Relaxed structures from a DFT study of one Mo atom on free-standing monolayer h-BN with a single B vacancy, at 4% biaxial tension

They can include metastable forms and reference structures, such as a clean host or a free molecule. Learned potentials proposed many of the starting structures, and made any amorphous part.

A slab (B35MoN36, net moment 1 μB), relaxed in r2SCAN+rVV10:
72
Lattice="15.5963 0 0 -7.7981 13.5068 0 0 0 14" pbc="T T F"
B 5.234 -0.001 6.448
B 7.797 0.002 6.444
B 10.36 -0.001 6.447
B -2.618 4.534 6.447
B -0.001 4.542 6.447
B 2.616 4.534 6.447
N -2.607 6.021 6.441
N -0.001 6.027 6.438
N 2.604 6.021 6.441
B -1.303 6.765 6.438
B 1.301 6.765 6.438
B 3.899 6.753 6.444
B 11.694 6.753 6.444
N -3.888 8.24 6.441
N 3.886 8.24 6.441
N -1.297 8.256 6.437
N 1.295 8.256 6.437
B -5.181 8.974 6.447
B -2.592 8.997 6.438
B -0.001 9.005 6.437
B 2.589 8.997 6.438
B 5.179 8.974 6.447
N -2.58 10.493 6.439
N -0.001 10.501 6.437
N 2.577 10.493 6.438
B -3.866 11.236 6.447
B 3.863 11.236 6.446
B -1.29 11.252 6.438
B 1.287 11.252 6.438
N -1.283 12.753 6.441
N 1.28 12.753 6.441
N 2.61 1.508 6.537
N 5.209 1.503 6.464
N 7.797 1.503 6.451
N 10.384 1.503 6.463
N 12.983 1.508 6.537
B -1.323 2.339 6.535
B 1.321 2.339 6.536
B 3.908 2.257 6.487
B 6.502 2.255 6.457
B 9.092 2.255 6.457
B 11.686 2.257 6.486
N -1.323 3.817 6.451
N 1.321 3.817 6.451
N 3.906 3.761 6.464
N 6.5 3.754 6.459
N 9.093 3.754 6.459
N 11.688 3.761 6.463
B 5.203 4.504 6.457
B 7.797 4.502 6.458
B 10.391 4.504 6.457
N 5.199 6.002 6.451
N 7.797 6 6.459
N 10.395 6.002 6.451
B 6.498 6.748 6.457
B 9.095 6.748 6.457
N 6.493 8.243 6.463
N 9.1 8.243 6.464
B 7.797 8.993 6.486
N -5.155 10.454 6.451
N 5.153 10.454 6.45
N 7.797 10.491 6.537
B -6.435 11.193 6.535
B 6.432 11.193 6.535
N -3.833 12.743 6.451
N 3.831 12.743 6.45
B -5.113 13.482 6.536
B 5.11 13.482 6.535
N -0.001 1.734 6.668
N -6.298 12.64 6.669
N 6.295 12.64 6.668
Mo -0.002 0 7.563

A slab (B35N36, net moment 1 μB), relaxed in r2SCAN+rVV10:
71
Lattice="15.5963 0 0 -7.7981 13.5068 0 0 0 14" pbc="T T F"
B 2.66 0.009 13.995
B 5.225 0.001 13.996
B 7.797 0.002 13.997
B 10.37 0.003 13.996
B 12.936 0.016 13.995
N 2.614 1.51 13.995
N 5.207 1.503 13.996
N 7.796 1.502 13.997
N 10.383 1.505 13.996
N 12.973 1.516 13.995
N -0.01 1.797 13.995
B 1.336 2.301 13.996
B 3.91 2.259 13.996
B 6.5 2.254 13.997
B 9.09 2.255 13.997
B 11.678 2.262 13.996
B 14.249 2.307 13.996
N -1.322 3.808 13.997
N 1.313 3.803 13.997
N 3.905 3.759 13.997
N 6.499 3.753 13.996
N 9.092 3.754 13.996
N 11.685 3.762 13.997
B -0.003 4.534 13.998
B 2.612 4.526 13.997
B 5.202 4.504 13.997
B 7.795 4.502 13.996
B 10.389 4.505 13.997
B 12.978 4.529 13.997
N -2.606 6.018 13.998
N -0.002 6.023 13.998
N 2.602 6.017 13.998
N 5.198 6.002 13.997
N 7.796 5.998 13.996
N 10.394 6.002 13.997
B 6.497 6.746 13.996
B 9.095 6.746 13.996
B -1.302 6.763 13.998
B 1.3 6.763 13.998
B 3.899 6.753 13.997
B 11.694 6.753 13.997
N -3.89 8.243 13.997
N 3.89 8.245 13.997
N 6.494 8.241 13.996
N 9.1 8.24 13.996
N -1.297 8.257 13.998
N 1.297 8.257 13.998
B -2.593 8.999 13.998
B 0 9.005 13.998
B 2.593 9 13.997
B 5.187 8.98 13.996
B 7.797 8.984 13.995
B 10.41 8.976 13.996
N -5.162 10.46 13.996
N -2.583 10.495 13.998
N 0 10.503 13.998
N 2.585 10.498 13.997
N 5.166 10.468 13.995
N 7.799 10.479 13.994
B -3.874 11.238 13.997
B 3.875 11.243 13.996
B 6.481 11.197 13.994
B 9.122 11.188 13.994
B -1.292 11.252 13.997
B 1.292 11.253 13.997
N -6.248 12.602 13.993
N 6.255 12.617 13.995
N -3.848 12.744 13.996
N 3.849 12.748 13.996
N -1.287 12.753 13.997
N 1.287 12.754 13.997
